Relaxed structures: amorphous SiO2/HfO2 with an oxide layer of 50% B and 50% Pb

Each slab has the added oxide between SiO2 below and HfO2 above. Learned potentials melted, quenched and relaxed it. DFT then relaxed only its middle, for up to 12 steps.

A slab (B4Hf24O106Pb4Si24), relaxed in r2SCAN:
162
Lattice="10.5 0 0 0 10.5 0 0 0 29" pbc="T T F"
O 5.676 0.878 5.086
O 5.989 3.707 5.218
O 4.788 8.552 5.302
O 7.83 5.786 5.493
O 5.156 6.067 5.848
O -0.001 6.681 5.941
Si 5.198 10.013 5.905
Si 5.959 2.256 5.968
Si 6.423 5.077 5.994
O 2.629 6.923 5.98
Si 4.192 7.309 6.208
Si 8.938 6.659 6.348
O 8.448 8.192 6.341
O 2.158 2.069 6.362
O 1.403 4.589 6.357
O 8.978 0.225 6.576
O 7.445 2.252 6.591
O 3.774 10.405 6.574
Si 1.363 6.176 6.681
O 10.113 2.678 6.884
O 6.44 9.789 6.926
Si 1.163 3.161 7.044
O 4.737 2.256 7.068
Si 8.029 9.513 7.134
Si 3.377 1.341 7.158
Si 8.837 1.728 7.189
O 6.666 4.734 7.588
O 4.245 7.67 7.805
O 8.926 6.031 7.859
O 1.363 6.406 8.308
O 6.693 7.176 8.429
Si 7.486 5.762 8.542
O 1.645 3.34 8.6
O 2.813 1.052 8.655
O 8.263 9.516 8.744
O 8.643 1.626 8.796
Si 5.213 7.354 9.046
Si 2.577 2.418 9.556
Si 8.509 0.288 9.688
O 4.826 5.867 9.737
Si 0.824 6.623 9.83
O 3.859 3.356 9.883
O 7.754 5.482 10.1
O 9.812 7.121 10.117
O 5.19 8.436 10.237
O 9.837 0.021 10.585
O 7.257 0.557 10.64
O 1.004 5.169 10.57
Si 4.455 4.629 10.716
O 1.734 7.699 10.704
O 1.965 1.922 10.965
Si 8.513 6.65 11.014
O 7.578 7.976 11.201
O 5.719 3.968 11.547
Si 6.033 8.308 11.655
O 3.316 5.102 11.811
Si 1.698 5.064 12.024
Si 7.036 0.465 12.238
Si 9.983 10.37 12.179
Si 1.504 7.92 12.316
B 5.6 2.918 12.428
O 8.9 6.032 12.411
O 5.982 9.765 12.423
Si 1.546 2.098 12.51
O 6.602 1.988 12.622
O 5.491 7.162 12.598
O 0.257 8.992 12.574
O 0.246 1.175 12.783
O 1.244 3.682 12.761
O 8.502 0.024 12.87
O 1.254 6.373 12.885
O 4.423 2.79 13.096
O 2.732 8.418 13.226
Pb 8.692 4.142 13.354
O 2.577 1.498 13.613
B 3.878 1.841 13.919
Pb 4.169 6.683 14.198
O 6.878 4.498 14.645
O 4.495 1.146 14.89
O 6.774 0.528 15.038
Pb 2.076 9.519 15.174
O 9.348 5.568 15.263
B 5.756 1.254 15.519
O 1.438 5.109 15.6
Pb 8.707 10.348 15.669
O 3.332 3.594 15.821
Si 0.179 6.07 16.024
O 3.746 8.336 16.017
O 0.597 7.649 16.079
Hf 7.513 5.286 16.225
B 2.317 4.338 16.31
O 7.108 7.206 16.399
O 5.802 2.083 16.613
O 8.46 1.065 17.506
O 8.522 4.07 17.608
O 10.329 5.933 17.634
Hf 4.056 3.051 17.73
O 2.268 4.299 17.708
O 5.878 4.445 17.66
O 5.665 9.583 17.85
O 1.918 9.462 17.863
Hf 3.812 8.444 17.967
O 9.076 8.9 17.967
Hf 7.116 8.106 18.148
Hf 7.245 2.574 18.183
O 2.946 1.553 18.294
Hf 0.481 7.93 18.297
O 2.431 7.02 18.518
O 5.222 7.133 18.701
O 5.364 2.107 19.03
O 7.649 6.452 19.168
Hf 9.119 0.112 19.327
O 0.199 1.265 19.275
Hf 9.249 5.134 19.333
Hf 1.889 0.313 19.398
Hf 5.802 5.371 19.441
Hf 5.711 0.214 19.536
Hf 1.904 5.308 19.453
O 3.903 4.402 19.71
O 7.53 1.307 19.772
O 0.244 6.599 19.845
O 3.859 9.636 19.821
O 0.372 4.029 19.901
O 7.399 4.021 19.905
O 0.346 9.284 19.905
O 7.288 9.298 19.913
O 5.616 5.252 21.55
O 2.118 -0.001 21.551
O 5.618 0.003 21.552
O 9.11 0.004 21.552
O 2.119 5.249 21.55
O 9.11 5.253 21.551
O 2.123 2.723 21.742
O 5.623 2.726 21.748
O 9.122 2.728 21.748
O 2.123 7.974 21.743
O 5.623 7.977 21.748
O 9.121 7.978 21.748
Hf 0.372 3.84 22.034
Hf 3.872 3.841 22.035
Hf 7.371 3.843 22.037
Hf 0.373 9.09 22.035
Hf 3.874 9.091 22.036
Hf 7.371 9.093 22.039
Hf 2.123 1.254 23.134
Hf 5.622 1.255 23.137
Hf 9.121 1.257 23.137
Hf 2.123 6.503 23.133
Hf 5.623 6.504 23.136
Hf 9.121 6.506 23.136
O 0.369 5.211 23.503
O 3.872 5.21 23.506
O 7.367 5.213 23.509
O 0.369 10.461 23.504
O 3.873 10.461 23.507
O 7.368 10.464 23.512
O 0.375 2.402 23.561
O 3.87 2.402 23.562
O 7.373 2.405 23.563
O 0.375 7.652 23.56
O 3.872 7.652 23.562
O 7.374 7.655 23.564

A slab (B4Hf24O106Pb4Si24), relaxed in r2SCAN:
162
Lattice="10.5 0 0 0 10.5 0 0 0 29" pbc="T T F"
O 8.543 4.627 5.248
O 1.223 1.496 5.279
O 0.797 4.043 5.272
O 10.306 6.548 5.27
O 5.775 4.204 5.509
O 3.434 2.932 5.564
O 0.224 9.252 5.608
Si 10.056 5 5.753
Si 1.808 2.898 5.888
Si 1.114 0.074 6.06
Si 7.151 4.893 6.072
O 6.842 6.506 6.104
O 2.092 7.518 6.1
O 2.669 10.062 6.114
Si 0.482 7.724 6.152
O 4.549 8.046 6.41
Si 4.738 3.371 6.466
Si 3.081 8.616 6.748
Si 5.918 7.465 7.041
O 5.706 2.26 7.236
O 0.391 0.531 7.429
O 10.038 4.964 7.384
O 1.788 3.089 7.526
O 7.397 4.171 7.519
O 6.677 8.809 7.523
O 8.363 1.619 7.614
O 4.088 4.281 7.662
O 0.072 7.45 7.728
Si 7.131 2.637 8.003
Si 9.507 0.617 8.236
O 5.611 6.534 8.333
O 2.691 8.867 8.313
O 8.942 9.605 8.341
Si 2.647 4.184 8.398
O 1.87 5.605 8.388
Si 0.286 5.98 8.408
Si 7.537 9.067 8.869
O 7.702 7.56 9.537
O 6.817 2.535 9.57
O 9.78 1.216 9.698
Si 6.235 6.856 9.808
O 2.84 3.735 9.939
O 10.26 6.019 9.93
Si 2.624 9.141 9.916
O 6.78 9.951 9.967
O 1.321 10.018 10.234
O 6.278 5.422 10.547
O 3.961 9.839 10.534
O 9.679 3.64 10.716
O 5.429 7.91 10.724
O 2.325 7.737 10.754
Si 9.601 2.053 11.042
Si 6.661 1.997 11.071
Si 5.514 9.675 11.067
Si 10.238 5.045 11.24
Pb 0.038 8.594 11.211
O 5.655 0.843 11.505
Si 2.712 4.088 11.505
O 8.147 1.69 11.646
O 1.3 4.907 11.774
Si 5.708 4.787 11.91
O 0.289 1.712 12.038
O 6.029 3.216 11.97
O 4.051 4.958 11.991
O 9.187 5.732 12.261
O 2.722 2.712 12.351
Pb 3.38 7.647 12.693
O 5.663 9.273 12.735
Si 1.49 1.92 13.078
O 6.541 5.447 13.131
O 7.708 7.724 13.227
O 1.371 8.654 13.289
Si 8.018 6.143 13.355
O 1.949 0.446 13.589
B 1.025 9.913 13.633
O 10.196 10.24 13.823
Si 6.762 8.883 13.888
O 7.842 10.135 14.048
Pb 6.207 1.621 14.217
O 8.079 2.689 14.321
O 1.004 2.872 14.263
B 9.132 9.79 14.573
O 8.628 5.843 14.786
O 1.181 5.066 15.062
B 1.583 3.741 15.152
O 6.028 8.661 15.292
B 7.952 3.216 15.543
O 9.27 9.057 15.666
O 6.682 3.247 16.13
O 2.408 3.312 16.119
Hf 10.077 5.482 16.055
O 9.101 3.598 16.275
Pb 2.428 8.552 16.91
O 0.034 7.033 17.187
O 4.412 7.379 17.327
Hf 5.897 8.679 17.367
O 7.607 7.554 17.534
O 4.305 10.065 17.589
O 4.16 4.924 17.729
Hf 9.268 8.758 17.692
O 0.546 9.795 17.738
O 7.597 10.123 17.657
O 0.481 4.547 17.834
Hf 5.907 3.872 17.947
O 7.671 5.04 17.883
Hf 2.623 3.607 18.078
O 4.461 2.494 18.39
Hf 9.088 3.586 18.369
O 2.083 1.842 18.81
O 7.268 2.613 18.813
O 9.659 1.793 18.869
O 2.258 7.309 18.913
Hf 4.143 6.429 19.141
Hf 4.01 0.675 19.192
Hf 0.589 6.216 19.211
Hf 0.677 0.485 19.288
Hf 7.721 0.728 19.294
Hf 7.547 6.475 19.31
O 9.413 7.408 19.395
O 5.84 7.62 19.372
O 2.348 4.86 19.715
O 5.855 5.014 19.716
O 9.39 4.869 19.842
O 2.431 10.04 19.826
O 9.314 9.985 19.758
O 5.87 10.483 19.765
O 0.614 0.847 21.417
O 4.12 0.843 21.412
O 7.626 0.843 21.412
O 0.624 6.099 21.426
O 4.13 6.098 21.418
O 7.624 6.096 21.421
O 0.621 3.573 21.615
O 4.124 3.57 21.603
O 7.624 3.568 21.612
O 0.619 8.818 21.618
O 4.12 8.818 21.611
O 7.624 8.815 21.613
Hf 2.375 4.689 21.902
Hf 5.874 4.687 21.9
Hf 9.372 4.688 21.908
Hf 2.37 9.935 21.901
Hf 5.873 9.932 21.895
Hf 9.37 9.935 21.901
Hf 0.62 2.1 23.002
Hf 4.122 2.1 22.994
Hf 7.621 2.096 22.998
Hf 4.123 7.349 23.005
Hf 7.622 7.348 23.008
Hf 0.621 7.351 23.011
O 2.37 0.808 23.368
O 5.873 0.804 23.364
O 9.368 0.805 23.375
O 2.375 3.248 23.424
O 5.869 3.246 23.424
O 9.37 3.247 23.432
O 2.38 6.057 23.376
O 5.873 6.054 23.377
O 9.371 6.056 23.383
O 2.371 8.5 23.432
O 5.871 8.498 23.428
O 9.37 8.499 23.436

A slab (B4Hf24O106Pb4Si24), relaxed in r2SCAN:
162
Lattice="10.5 0 0 0 10.5 0 0 0 29" pbc="T T F"
O 5.078 5.465 5.218
O 4.267 8.167 5.165
O 4.216 2.88 5.293
O 3.462 0.288 5.407
O 9.48 2.924 5.605
O 1.594 2.156 5.687
O 6.843 3.628 5.657
Si 5.203 6.975 5.844
O 1.657 8.867 5.804
Si 5.261 3.991 5.918
O 6.788 7.422 5.946
Si 3.259 9.254 5.915
O 10.28 0.239 6.04
Si 3.172 1.799 5.964
O 8.656 5.58 6.127
Si 0.085 1.847 6.236
Si 8.335 3.964 6.232
O 9.494 8.159 6.176
Si 0.212 9.227 6.527
Si 8.275 7.118 6.608
O 4.516 6.729 7.284
O 4.916 3.97 7.53
O 3.715 9.208 7.485
O 3.427 1.845 7.575
O 0.013 2.103 7.838
O 8.313 3.641 7.812
O 0.502 9.185 8.146
O 8.092 7.309 8.228
Si 3.869 7.798 8.283
Si 4.4 2.756 8.504
Si 9.313 2.744 8.706
O 2.362 7.375 8.711
O 5.733 1.923 8.899
Si 1.014 8.169 9.317
O 5.007 7.986 9.418
O 6.676 10.109 9.431
O 8.357 1.659 9.451
O 3.507 3.241 9.733
Si 8.572 7.04 9.747
O 10.196 7.274 9.746
Si 6.835 1.18 9.779
O 10.207 3.648 9.774
Si 6.135 8.807 10.218
O 8.338 5.572 10.398
O 7.513 7.993 10.585
O 1.398 8.965 10.666
O 3.726 1.001 11.038
Si 3.075 2.471 11.095
Si 0.629 3.877 11.106
O 6.443 1.392 11.339
O 1.446 2.454 11.285
O 1.864 4.935 11.413
O 5.289 9.29 11.537
O 7.803 3.386 11.874
Si 8.459 4.839 11.851
O 4.297 6.046 11.868
Si 4.27 10.426 12.108
O 10.036 4.477 12.172
O 3.735 3.353 12.281
Si 3.268 4.93 12.316
Si 1.514 8.93 12.304
Si 7.268 2.031 12.6
O 2.939 9.689 12.638
O 7.789 5.837 12.948
O 1.877 7.48 12.897
O 8.277 0.845 13.041
O 0.312 9.746 13.034
B 8.121 7.155 13.209
O 9.449 7.527 13.212
O 4.976 0.493 13.421
Pb 4.282 7.531 13.483
O 7.292 8.204 13.485
Hf 8.89 9.55 13.673
O 6.491 2.573 13.902
O 3.021 5.17 13.973
Pb 0.581 6.123 14.217
B 5.45 3.069 14.628
O 5.145 4.379 14.624
Si 4.827 0.585 15.036
B 3.941 4.934 15.057
O 4.669 2.193 15.386
O 3.57 10.257 15.529
O 0.961 8.024 15.622
O 8.761 9.852 15.626
O 6.237 0.079 15.659
Pb 1.335 10.39 15.845
O 3.705 5.368 16.265
Si 7.653 0.293 16.417
O 8.224 1.764 16.637
O 10.125 6.293 16.611
B 0.336 7.457 16.684
O 2.193 0.687 17.94
O 0.329 8.137 17.892
Pb 4.044 8.966 17.915
O 7.452 10.177 17.94
O 5.367 6.995 17.958
O 10.294 3.82 18.074
O 7.798 4.036 18.15
O 2.456 3.904 18.158
O 2.668 7.138 18.191
O 10.026 0.413 18.262
Hf 9.136 5.564 18.292
O 8.133 7.365 18.264
Hf 3.542 2.183 18.366
Hf 9.088 2.287 18.421
Hf 3.934 5.553 18.374
O 4.999 3.648 18.486
O 5.073 0.988 18.709
Hf 9.171 9.099 18.654
O 0.104 5.824 19.63
Hf 6.502 7.27 19.615
Hf 1.134 0.384 19.713
Hf 1.17 3.994 19.674
Hf 6.539 4.008 19.712
Hf 1.436 7.491 19.707
Hf 6.446 0.126 19.759
O 5.395 8.966 19.844
O 7.642 2.066 19.975
O 0.092 2.191 19.96
O 5.334 5.626 20.017
O 2.701 2.108 20.148
O 7.899 5.59 20.142
O 0.047 9.13 20.107
O 2.562 9.216 20.101
O 2.606 5.585 20.181
O 7.901 9.129 20.22
O 1.466 0.372 21.82
O 6.715 0.369 21.82
O 1.465 3.87 21.822
O 6.713 3.872 21.822
O 1.465 7.372 21.819
O 6.716 7.367 21.819
O 3.993 0.372 22.021
O 9.245 0.368 22.02
O 3.993 3.874 22.02
O 9.243 3.866 22.021
O 3.994 7.372 22.018
O 9.244 7.369 22.017
Hf 2.883 2.122 22.305
Hf 8.132 2.117 22.306
Hf 2.882 5.623 22.305
Hf 8.133 5.618 22.304
Hf 2.883 9.121 22.305
Hf 8.133 9.12 22.305
Hf 0.221 0.367 23.407
Hf 5.468 0.37 23.407
Hf 0.219 3.866 23.407
Hf 5.468 3.871 23.408
Hf 0.218 7.367 23.406
Hf 5.471 7.37 23.406
O 1.516 2.119 23.778
O 4.323 2.123 23.833
O 6.763 2.119 23.776
O 9.575 2.117 23.832
O 1.517 5.621 23.778
O 4.325 5.624 23.832
O 6.767 5.622 23.779
O 9.576 5.618 23.829
O 1.516 9.119 23.778
O 4.325 9.12 23.831
O 6.765 9.122 23.776
O 9.575 9.118 23.831

A slab (B4Hf24O106Pb4Si24), relaxed in r2SCAN:
162
Lattice="10.5 0 0 0 10.5 0 0 0 29" pbc="T T F"
O 6.141 0.869 5.122
O 4.824 8.987 5.243
O 6.362 3.542 5.349
O 5.346 5.989 5.301
O 8.602 1.873 5.409
O 3.577 0.885 5.743
Si 7.016 2.098 5.749
Si 4.957 0.007 5.851
O 0.947 1.643 5.883
O 10.083 3.88 5.872
O 9.335 6.486 5.933
Si 5.143 7.518 5.911
O 1.465 5.712 5.977
Si 9.977 2.309 6.218
Si 5.979 4.816 6.279
Si 10.425 5.354 6.429
O 6.708 7.78 6.391
O 1.809 9.721 6.535
Si 2.174 0.802 6.563
Si 7.979 6.825 6.809
O 3.753 7.246 6.774
O 7.331 5.355 6.998
Si 2.366 6.455 7.128
O 6.782 2.084 7.362
O 5.356 10.391 7.448
O 5.014 4.557 7.559
O 1.222 7.476 7.673
O 9.706 1.882 7.765
Si 1.21 9.049 7.883
O 10.347 5.186 8.044
O 8.545 7.534 8.129
Si 6.513 0.741 8.219
O 2.41 1.189 8.16
O 10.334 9.829 8.158
O 7.905 10.429 8.238
O 2.702 5.34 8.255
Si 9.359 0.531 8.599
Si 4.13 4.897 8.876
O 2.083 9.388 9.228
Si 2.414 0.438 9.602
O 6.128 1.158 9.7
Si 10.189 5.006 9.675
Si 8.391 7.368 9.69
O 4.604 6.133 9.838
O 4.028 3.597 9.863
O 9.363 0.988 10.142
O 10.181 3.448 10.096
O 8.813 5.837 10.076
O 6.894 7.836 10.135
O 9.362 8.465 10.373
O 3.781 0.344 10.453
O 1.365 1.261 10.497
O 0.843 5.633 10.645
Si 10.437 2.015 10.829
Si 5.252 0.73 10.964
Si 4.21 3.426 11.48
Si 4.354 6.304 11.452
Si 6.508 8.392 11.608
O 5.976 9.946 11.688
O 5.129 2.106 11.85
O 2.834 6.729 11.801
Si 9.477 8.549 11.985
O 4.784 4.84 12.059
Si 1.255 6.344 12.052
O 5.314 7.433 12.12
O 2.772 3.185 12.18
O 0.188 7.55 12.309
O 10.354 2.076 12.42
O 7.895 8.167 12.496
O 9.749 9.948 12.635
B 2.762 2.728 13.483
O 1.184 5.66 13.517
Hf 0.517 0.587 13.63
O 2.251 1.561 13.844
O 1.729 9.456 13.988
O 3.533 3.394 14.412
B 2.595 9.123 14.917
Pb 7.794 7.829 15.249
B 3.703 4.375 15.323
Hf 0.918 6.55 15.3
O 10.007 7.817 15.334
O 10.218 0.77 15.428
O 5.411 6.798 15.357
O 7.224 5.282 15.508
B 5.87 5.521 15.529
O 3.664 9.811 15.475
O 2.531 7.884 15.623
Pb 5.056 1.103 15.661
O 5.031 4.464 15.73
O 2.703 5.096 15.889
O 10.348 5.101 16.234
O 8.953 2.852 16.436
Si 10.285 1.978 16.505
O 1.206 2.746 16.513
Hf 4.406 8.017 16.635
O 5.978 9.417 16.655
Hf 8.515 4.748 16.952
Hf 1.504 4.476 17.486
O 8.061 6.737 17.63
Pb 9.127 9.731 17.711
O 1.188 6.505 17.75
O 4.309 1.234 17.872
O 4.395 6.423 17.862
Pb 2.187 10.272 17.89
O 10.38 1.185 17.976
O 7.144 1.169 18.122
O 4.072 9.057 18.417
Hf 5.819 10.171 18.567
O 7.89 4.128 18.738
O 3.018 3.864 18.767
O 0.237 3.953 18.97
O 0.424 9.005 18.992
O 7.251 8.951 19.248
Hf 4.152 5.479 19.489
Hf 7.539 7.029 19.52
Hf 0.662 7.158 19.548
Hf 4.001 2.252 19.588
Hf 7.261 2.497 19.611
Hf 0.319 2.201 19.723
O 5.41 3.654 19.688
O 2.163 1.292 20.01
O 9.356 6.488 20.147
O 5.628 1.042 20.194
O 9.059 1.495 20.215
O 2.37 6.261 20.195
O 5.837 6.289 20.202
O 0.483 2.39 21.834
O 3.977 2.392 21.833
O 7.485 2.389 21.831
O 0.482 7.639 21.829
O 3.977 7.642 21.829
O 7.484 7.64 21.827
O 0.487 5.112 22.025
O 3.984 5.116 22.024
O 7.487 5.114 22.019
O 0.486 10.363 22.024
O 3.985 10.367 22.023
O 7.486 10.365 22.025
Hf 2.235 0.984 22.317
Hf 5.736 0.982 22.316
Hf 9.237 0.981 22.317
Hf 2.235 6.233 22.316
Hf 5.737 6.231 22.311
Hf 9.237 6.231 22.312
Hf 0.486 3.646 23.418
Hf 3.985 3.649 23.416
Hf 7.487 3.648 23.412
Hf 0.485 8.895 23.414
Hf 3.984 8.898 23.414
Hf 7.486 8.894 23.412
O 2.234 2.356 23.789
O 5.734 2.357 23.784
O 9.236 2.354 23.787
O 2.238 4.799 23.846
O 5.738 4.797 23.839
O 9.234 4.797 23.841
O 2.233 7.606 23.785
O 5.735 7.605 23.779
O 9.235 7.603 23.782
O 2.236 10.048 23.843
O 5.735 10.046 23.842
O 9.236 10.044 23.844

A slab (B4Hf24O106Pb4Si24), relaxed in r2SCAN:
162
Lattice="10.5 0 0 0 10.5 0 0 0 29" pbc="T T F"
O 1.266 4.502 5.146
O 9.204 5.132 5.323
O 0.423 7.21 5.255
O 2.024 1.841 5.472
O 6.231 4.824 5.511
O 1.295 9.807 5.539
O 7.524 7.031 5.58
Si 0.225 5.643 5.711
O 9.134 9.117 5.694
O 6.347 9.361 5.661
O 3.734 3.728 5.855
Si 7.704 5.474 5.918
Si 2.143 3.384 5.975
Si 0.193 8.676 5.979
Si 7.675 8.526 6.141
O 3.873 10.435 6.063
Si 2.305 0.413 6.205
Si 4.957 4.532 6.54
Si 5.14 9.681 6.736
O 4.251 5.845 7.178
O 0.579 5.734 7.304
O 1.551 3.405 7.517
O 7.866 5.01 7.466
O 4.654 8.32 7.475
O 0.396 8.59 7.571
O 2.048 0.667 7.789
O 5.615 3.677 7.756
O 7.579 8.41 7.767
O 5.914 10.472 7.938
O 7.849 2.363 8.206
Si 7.139 3.821 8.286
Si 4.088 7.032 8.265
Si 1.022 4.642 8.429
O 2.556 7.418 8.616
Si 7.001 9.549 8.761
Si 1.189 8.236 8.919
O 8.204 0.026 9.231
Si 2.136 0.503 9.393
O 2.32 4.706 9.431
O 10.214 4.798 9.448
O 5.268 6.598 9.384
Si 7.797 1.55 9.618
O 8.096 6.665 9.617
O 3.703 0.67 9.685
O 6.917 4.432 9.773
O 0.197 7.341 9.833
O 1.581 9.536 9.764
O 6.215 1.725 9.956
Si 6.64 6.011 10.033
Si 9.592 6.197 10.067
O 6.28 9.071 10.14
O 1.266 1.496 10.364
Si 4.764 1.498 10.58
O 8.677 2.134 10.797
O 4.1 2.975 10.785
Si 3.04 4.227 10.828
O 3.604 5.526 11.5
Si 5.686 9.416 11.644
O 6.663 6.064 11.686
O 9.391 6.056 11.699
O 5.134 0.46 11.785
O 1.817 3.611 11.757
Si 1.288 2.054 11.895
O 4.571 8.373 12.056
Si 8.016 5.865 12.623
O 7.004 9.368 12.646
O 2.424 1.201 12.711
Pb 8.214 2.139 12.875
O 0.012 2.283 12.858
Pb 4.568 6.487 13.128
O 8.28 4.452 13.317
Pb 0.366 4.674 13.452
O 7.872 7.078 13.685
B 2.951 1.289 13.965
Si 7.322 8.587 14.028
O 4.241 1.677 14.158
O 5.048 3.84 14.744
O 8.585 9.321 14.757
O 2.455 5.36 14.885
O 6.021 8.587 14.989
O 2.15 1.024 15.054
B 4.584 2.609 15.122
O 1.108 8.333 15.527
O 10.282 5.689 15.75
Hf 9.986 9.269 16.071
B 1.532 1.061 16.232
Hf 4.069 4.809 16.226
Hf 1.668 6.559 16.249
O 0.186 0.706 16.311
O 7.544 6.462 16.435
O 3.755 6.93 16.395
O 4.281 2.504 16.457
Hf 4.856 8.684 16.634
Si 9.119 6.236 16.711
O 5.746 0.039 17.286
O 2.44 4.505 17.305
O 9.66 7.686 17.259
O 3.332 9.693 17.436
O 1.956 1.448 17.484
O 5.392 4.906 17.859
O 9.014 10.192 17.861
O 8.964 5.225 17.995
Hf 3.996 1.082 18.155
O 5.548 7.825 18.213
Hf 6.84 6.351 18.322
Hf 7.223 0.808 18.358
Hf 0.02 1.297 18.43
O 1.512 6.483 18.4
O 8.673 2.32 18.529
O 5.845 2.107 18.915
O 3.455 2.876 19.241
O 0.45 3.079 19.277
Hf 2.108 4.375 19.258
B 0.603 6.722 19.382
Hf 9.109 4.039 19.54
O 7.886 7.51 19.511
Hf 5.205 3.872 19.617
Pb 3.32 8.551 19.658
Hf 9.074 8.996 19.652
O 0.264 7.914 19.833
O 3.784 0.219 19.944
O 7.163 4.851 19.897
O 0.101 0.164 19.96
O 0.214 5.495 20.014
O 7.465 10.422 20.024
O 3.748 5.305 20.051
O 2.007 4.076 21.686
O 5.511 4.068 21.689
O 9.007 4.071 21.686
O 2.002 9.322 21.686
O 5.509 9.319 21.691
O 8.999 9.322 21.689
O 2.008 1.346 21.887
O 5.508 1.343 21.894
O 9.006 1.347 21.89
O 2.006 6.599 21.872
O 5.505 6.593 21.879
O 9.003 6.596 21.876
Hf 0.255 0.232 22.175
Hf 3.755 0.232 22.182
Hf 7.256 0.229 22.183
Hf 0.254 5.481 22.164
Hf 3.753 5.479 22.169
Hf 7.255 5.477 22.169
Hf 2.008 2.818 23.272
Hf 5.509 2.814 23.276
Hf 9.009 2.817 23.274
Hf 2.004 8.062 23.265
Hf 5.506 8.06 23.27
Hf 9.004 8.061 23.268
O 0.257 4.107 23.637
O 3.755 4.106 23.641
O 7.259 4.105 23.644
O 7.253 9.349 23.649
O 0.25 9.351 23.64
O 3.75 9.35 23.644
O 0.259 1.666 23.703
O 3.757 1.666 23.708
O 7.259 1.664 23.71
O 0.255 6.911 23.692
O 3.752 6.91 23.695
O 7.254 6.909 23.696

A slab (B4Hf24O106Pb4Si24), relaxed in r2SCAN:
162
Lattice="10.5 0 0 0 10.5 0 0 0 29" pbc="T T F"
O 4.432 2.27 5.096
O 1.666 3.479 5.213
O 6.175 0.134 5.382
O 9.395 3.806 5.441
O 7.003 2.709 5.514
Si 5.783 1.675 5.824
Si 3.135 2.977 5.83
O 8.606 9.774 5.765
O 6.801 7.912 6.038
O 7.207 5.324 6.056
O 0.163 8.031 6.088
Si 0.353 3.848 6.165
Si 7.929 3.869 6.167
Si 7.053 9.508 6.208
O 0.58 0.2 6.322
O 3.737 4.37 6.395
O 2.503 6.864 6.541
Si 10.016 9.482 6.505
O 2.725 1.775 6.835
O 0.433 5.36 6.782
Si 6.63 6.561 6.943
Si 0.928 6.899 6.994
Si 3.577 5.791 7.14
O 5.041 6.431 7.232
Si 1.262 1.297 7.325
O 0.365 2.667 7.312
O 5.627 1.62 7.458
O 8.175 3.65 7.754
O 6.676 9.743 7.781
O 9.646 9.429 8.073
O 7.392 6.573 8.388
Si 6.426 0.661 8.516
O 0.65 7.372 8.55
O 2.892 5.455 8.572
O 1.536 0.612 8.753
O 7.923 1.244 8.778
Si 7.994 2.825 9.118
Si 10.289 8.556 9.28
O 5.487 0.343 9.777
O 6.527 3.242 9.763
Si 8.15 6.609 9.832
O 8.997 7.973 10.049
O 9.258 2.799 10.074
O 9.196 5.399 10.132
Si 2.843 5.312 10.163
Si 1.481 0.311 10.332
O 0.696 9.373 10.362
O 4.022 4.217 10.469
O 1.344 4.842 10.47
O 3.022 0.242 10.878
Si 5.392 3.482 10.899
O 7 6.628 10.973
O 3.145 6.665 11.034
Si 4.607 0.522 11.1
O 0.692 1.416 11.198
Si 10.431 5.139 11.231
Si 9.848 2.324 11.511
O 4.878 2.075 11.575
O 6.109 4.361 12.034
O 10.236 3.782 12.107
O 0.012 6.426 12.169
Si 6.455 5.923 12.313
O 5.179 10.067 12.275
O 8.846 1.533 12.459
Si 3.503 6.895 12.607
O 5.08 6.617 12.762
O 3.341 8.42 13.2
O 2.623 5.867 13.49
O 7.489 5.958 13.549
Pb 9.415 7.528 13.599
Si 4.545 9.49 13.673
Pb 4.034 2.464 14.165
O 3.808 0.209 14.445
O 6.215 2.934 14.401
Pb 8.104 1.587 14.507
O 5.614 8.768 14.647
O 8.875 3.805 14.687
O 0.569 4.645 14.689
Si 1.682 5.804 14.838
O 0.862 7.189 15.038
Hf 6.978 4.604 15.174
B 10.113 3.874 15.302
Pb 1.9 9.258 15.53
O 5.079 5.48 15.649
O 2.701 5.322 16.003
B 3.953 4.789 16.085
O 7.392 6.825 16.23
O 3.457 7.899 16.312
O 10.354 3.165 16.432
Hf 5.437 7.719 16.366
O 4.022 3.456 16.48
O 7.332 3.728 16.832
O 9.16 8.411 16.869
B 8.483 7.218 16.95
O 9.067 6.368 17.886
O 5.143 9.05 17.878
O 1.648 9.293 17.997
O 8.546 1.319 18.072
O 1.605 1.673 18.114
O 1.614 6.77 18.136
O 5.16 1.426 18.161
O 4.977 6.467 18.194
Hf 3.426 2.594 18.322
Hf 6.791 2.72 18.413
Hf 10.141 2.654 18.355
Hf 0.023 7.982 18.375
Hf 3.375 7.965 18.495
O 5.606 4.245 18.933
B 5.759 5.621 18.975
O 2.934 4.174 19.206
O 0.119 4.394 19.214
O 8.39 3.549 19.317
Hf 1.64 0.213 19.623
O 10.233 9.515 19.62
Hf 5.28 10.426 19.591
Hf 8.524 0.148 19.738
Hf 8.762 5.425 19.685
Hf 1.711 5.533 19.729
O 6.855 6.125 19.701
O 7.019 9.432 19.689
O 3.414 9.542 19.789
O 3.302 1.514 20.092
O 10.4 1.51 20.108
O 10.328 6.819 20.134
O 6.827 1.46 20.158
O 3.184 6.894 20.186
O 1.598 0.32 21.791
O 5.1 0.324 21.791
O 8.606 0.319 21.792
O 1.597 5.57 21.792
O 5.096 5.572 21.79
O 8.606 5.571 21.792
O 1.598 2.848 21.987
O 8.595 2.848 21.989
O 5.095 2.851 21.984
O 1.595 8.098 21.991
O 5.094 8.1 21.987
O 8.592 8.097 21.99
Hf 3.346 1.736 22.274
Hf 6.844 1.738 22.276
Hf 10.347 1.735 22.275
Hf 3.344 6.987 22.276
Hf 6.843 6.987 22.278
Hf 10.344 6.985 22.278
Hf 1.598 4.321 23.376
Hf 5.095 4.322 23.375
Hf 8.599 4.322 23.376
Hf 1.595 9.572 23.377
Hf 5.095 9.573 23.376
Hf 8.596 9.571 23.377
O 3.345 0.367 23.747
O 6.847 0.367 23.746
O 10.347 0.365 23.749
O 3.345 5.618 23.749
O 6.846 5.616 23.747
O 3.348 3.176 23.801
O 6.843 3.177 23.8
O 10.347 3.175 23.799
O 10.348 5.616 23.751
O 3.346 8.427 23.802
O 6.841 8.425 23.804
O 10.343 8.425 23.801
